Relaxed structures: P63mc AlN(11-20) on R-3c NaNO3(10-11)

2 cells of AlN(11-20) on 2 of NaNO3(10-11), with [0001] along [1-210]; the film is strained by +2.6% and +1.3% in the plane and −0.9% along its normal. The learned potential PET-MAD placed the film on the substrate, for up to three pairs of terminations. DFT then relaxed up to 6 Å on each side of the interface, with the rest of the substrate held and the rest of the film rigid, and the same atoms of each slab alone.

The interface (48 Al, 66 N, 18 Na and 54 O atoms), relaxed in r2SCAN+rVV10:
186
Lattice="5.0344 0 0 0 11.029 0 0 0 50.4" pbc="T T F"
Na 5.017 2.943 6.749
O 2.868 3.897 6.684
O 0.993 0.867 6.945
O 4.028 0.072 7.167
N 0.154 0.173 7.582
N 2.373 4.576 7.607
O 1.131 4.785 7.615
O 3.084 5.034 8.525
O 0.51 10.669 8.663
Na 2.519 0.819 8.768
Na 4.998 6.46 8.765
O 1.865 7.778 8.77
O 4.279 2.39 8.884
O 1.226 2.639 9.721
N 2.499 8.107 9.777
O 3.756 8.107 9.76
N 5.017 2.671 9.851
Na 2.53 4.263 10.833
O 1.907 8.442 10.836
Na 0.002 9.757 10.782
O 3.203 0.174 10.871
O 4.502 2.991 10.941
O 0.665 5.679 10.868
O 1.302 0.416 11.874
N 2.549 0.422 11.907
N 0.024 5.938 11.91
O 3.812 5.928 11.888
O 3.146 0.689 12.971
Na 0 2.067 12.971
O 1.888 3.446 12.971
O 0.629 6.203 12.971
Na 2.517 7.582 12.971
O 4.405 8.96 12.971
N 2.517 3.733 14.023
O 3.776 3.733 14.023
N 0 9.248 14.023
O 1.258 9.248 14.023
O 0.629 1.263 15.074
O 1.888 4.02 15.074
Na 0 5.399 15.074
O 3.146 6.778 15.074
O 4.405 9.535 15.074
Na 2.517 10.914 15.074
N 0 1.55 16.125
O 3.776 1.55 16.125
O 1.259 7.065 16.125
N 2.517 7.065 16.125
O 0.629 1.838 17.177
Na 2.517 3.216 17.177
O 4.405 4.595 17.177
O 3.146 7.352 17.177
Na 0 8.731 17.177
O 1.888 10.11 17.177
N 0 4.882 18.228
O 1.258 4.882 18.228
N 2.517 10.397 18.228
O 3.776 10.397 18.228
Na 0 1.034 19.28
O 3.146 2.412 19.28
O 4.405 5.17 19.28
Na 2.517 6.548 19.28
O 0.629 7.927 19.28
O 1.888 10.684 19.28
O 1.278 2.727 20.334
N 2.527 2.669 20.34
N 0.034 8.137 20.368
O 3.816 8.064 20.4
O 2.048 5.617 21.305
Na 2.569 9.755 21.304
O 4.335 0.181 21.393
O 3.155 2.873 21.406
Na 5.02 4.342 21.375
O 0.674 8.408 21.399
O 1.318 0.42 22.127
N 0.083 0.431 22.342
N 2.458 5.966 22.424
O 3.669 5.797 22.749
O 1.67 6.439 23.272
O 4.685 0.702 23.473
O 3.298 9.171 23.45
Na 2.568 1.583 23.575
O 0.887 3.427 23.684
Na 0.05 7.72 24.288
N 2.603 9 24.461
N 0.066 3.768 24.555
O 1.516 9.539 24.64
O 3.98 3.264 24.658
Na 2.604 5.042 24.835
O 0.428 4.725 25.326
O 3.099 8.185 25.336
N 3.204 0.146 26.824
N 0.697 1.916 26.84
N 0.617 7.365 26.807
N 3.136 5.685 26.906
Al 2.429 7.37 26.931
Al 4.985 0.274 26.984
Al 4.941 5.702 26.975
Al 2.461 1.76 27.079
Al 0.036 2.872 28.317
Al 2.522 4.707 28.334
Al 0.009 8.354 28.261
N 3.129 8.396 28.338
N 0.632 10.181 28.302
Al 2.553 10.185 28.287
N 3.155 2.89 28.358
N 0.613 4.663 28.361
Al 0.022 0.092 29.883
N 3.134 0.107 29.87
N 0.622 1.914 29.881
Al 2.541 1.927 29.915
Al 0.011 5.622 29.901
N 3.129 5.627 29.902
N 0.608 7.442 29.866
Al 2.529 7.448 29.884
Al 0.022 2.858 31.418
N 3.141 2.872 31.426
N 0.62 4.671 31.425
Al 2.534 4.689 31.423
Al 0.017 8.368 31.407
N 3.135 8.384 31.419
N 0.62 10.187 31.412
Al 2.538 10.196 31.412
Al 0.021 0.101 32.955
N 3.138 0.109 32.954
N 0.62 1.918 32.955
Al 2.537 1.926 32.955
Al 0.021 5.615 32.955
N 3.138 5.623 32.954
N 0.62 7.432 32.955
Al 2.537 7.441 32.955
Al 0.021 2.858 34.491
N 3.138 2.866 34.491
N 0.62 4.675 34.492
Al 2.537 4.683 34.491
Al 0.021 8.372 34.491
N 3.138 8.38 34.491
N 0.62 10.19 34.492
Al 2.537 10.198 34.491
Al 0.021 0.101 36.028
N 3.138 0.109 36.028
N 0.62 1.918 36.029
Al 2.537 1.926 36.028
Al 0.021 5.615 36.028
N 3.138 5.623 36.028
N 0.62 7.432 36.029
Al 2.537 7.441 36.028
Al 0.021 2.858 37.565
N 3.138 2.866 37.565
N 0.62 4.675 37.565
Al 2.537 4.683 37.565
Al 0.021 8.372 37.565
N 3.138 8.38 37.565
N 0.62 10.19 37.565
Al 2.537 10.198 37.565
Al 0.02 0.103 39.096
N 3.14 0.11 39.099
N 0.622 1.916 39.099
Al 2.537 1.924 39.097
Al 0.02 5.617 39.096
N 3.14 5.625 39.099
N 0.622 7.43 39.099
Al 2.537 7.439 39.097
Al 0.022 2.86 40.615
N 3.136 2.857 40.633
N 0.618 4.683 40.633
Al 2.539 4.68 40.615
Al 0.022 8.375 40.615
N 3.136 8.372 40.633
N 0.618 10.198 40.633
Al 2.539 10.195 40.615
Al 0.031 0.113 42.218
N 3.15 0.112 42.186
N 0.633 1.914 42.185
Al 2.549 1.915 42.22
Al 0.031 5.628 42.218
N 3.15 5.626 42.186
N 0.633 7.428 42.185
Al 2.549 7.429 42.22
Al 4.96 3.035 43.491
Al 2.442 4.505 43.492
Al 4.96 8.549 43.491
Al 2.442 10.02 43.492
N 3.194 2.884 43.657
N 0.676 4.656 43.654
N 3.194 8.398 43.657
N 0.676 10.17 43.654

The strained slab of P63mc AlN(11-20) alone (48 Al and 48 N atoms), relaxed in r2SCAN+rVV10:
96
Lattice="5.0344 0 0 0 11.029 0 0 0 30.24" pbc="T T F"
N 3.333 0.035 6.712
N 0.816 1.808 6.712
N 3.333 5.549 6.712
N 0.815 7.322 6.712
Al 0.069 0.182 6.877
Al 2.586 1.661 6.877
Al 0.069 5.697 6.877
Al 2.586 7.175 6.877
Al 0.174 2.777 8.155
N 3.293 2.777 8.194
N 0.776 4.58 8.194
Al 2.692 4.58 8.155
Al 0.174 8.292 8.155
N 3.293 8.292 8.193
N 0.776 10.095 8.193
Al 2.692 10.095 8.155
N 3.279 0.01 9.742
N 0.761 1.833 9.742
N 3.279 5.525 9.742
N 0.761 7.347 9.742
Al 0.164 0.011 9.757
Al 2.682 1.832 9.757
Al 0.164 5.526 9.757
Al 2.681 7.346 9.757
Al 0.164 2.766 11.275
N 3.282 2.777 11.281
N 0.765 4.581 11.281
Al 2.682 4.592 11.275
Al 0.164 8.28 11.275
N 3.282 8.291 11.281
N 0.765 10.095 11.281
Al 2.681 10.106 11.275
Al 0.163 0.009 12.815
N 3.28 0.017 12.815
N 0.762 1.826 12.815
Al 2.68 1.834 12.815
Al 0.163 5.523 12.815
N 3.28 5.532 12.815
N 0.762 7.341 12.815
Al 2.68 7.349 12.815
Al 0.163 2.766 14.351
N 3.28 2.774 14.351
N 0.762 4.583 14.352
Al 2.68 4.592 14.351
Al 0.163 8.281 14.351
N 3.28 8.289 14.351
N 0.762 10.098 14.352
Al 2.68 10.106 14.351
Al 0.163 0.009 15.888
N 3.28 0.017 15.888
N 0.762 1.826 15.889
Al 2.68 1.834 15.888
Al 0.163 5.523 15.888
N 3.28 5.532 15.888
N 0.762 7.341 15.889
Al 2.68 7.349 15.888
Al 0.163 2.766 17.425
N 3.28 2.774 17.425
N 0.762 4.583 17.425
Al 2.68 4.592 17.425
Al 0.163 8.281 17.425
N 3.28 8.289 17.425
N 0.762 10.098 17.425
Al 2.68 10.106 17.425
Al 0.163 0.011 18.957
N 3.282 0.018 18.959
N 0.765 1.824 18.959
Al 2.68 1.832 18.957
Al 0.163 5.526 18.957
N 3.282 5.533 18.959
N 0.765 7.339 18.959
Al 2.68 7.347 18.957
Al 0.165 2.768 20.475
N 3.279 2.766 20.493
N 0.76 4.591 20.493
Al 2.681 4.588 20.475
Al 0.165 8.283 20.475
N 3.279 8.28 20.493
N 0.76 10.106 20.493
Al 2.681 10.103 20.475
N 3.292 0.02 22.046
N 0.776 1.822 22.045
N 3.292 5.534 22.046
N 0.776 7.337 22.045
Al 0.174 0.022 22.078
Al 2.691 1.823 22.08
Al 0.174 5.536 22.078
Al 2.691 7.337 22.08
Al 0.068 2.943 23.351
Al 2.585 4.414 23.352
Al 0.068 8.457 23.351
Al 2.585 9.928 23.352
N 3.337 2.792 23.517
N 0.818 4.564 23.514
N 3.337 8.307 23.517
N 0.818 10.079 23.514
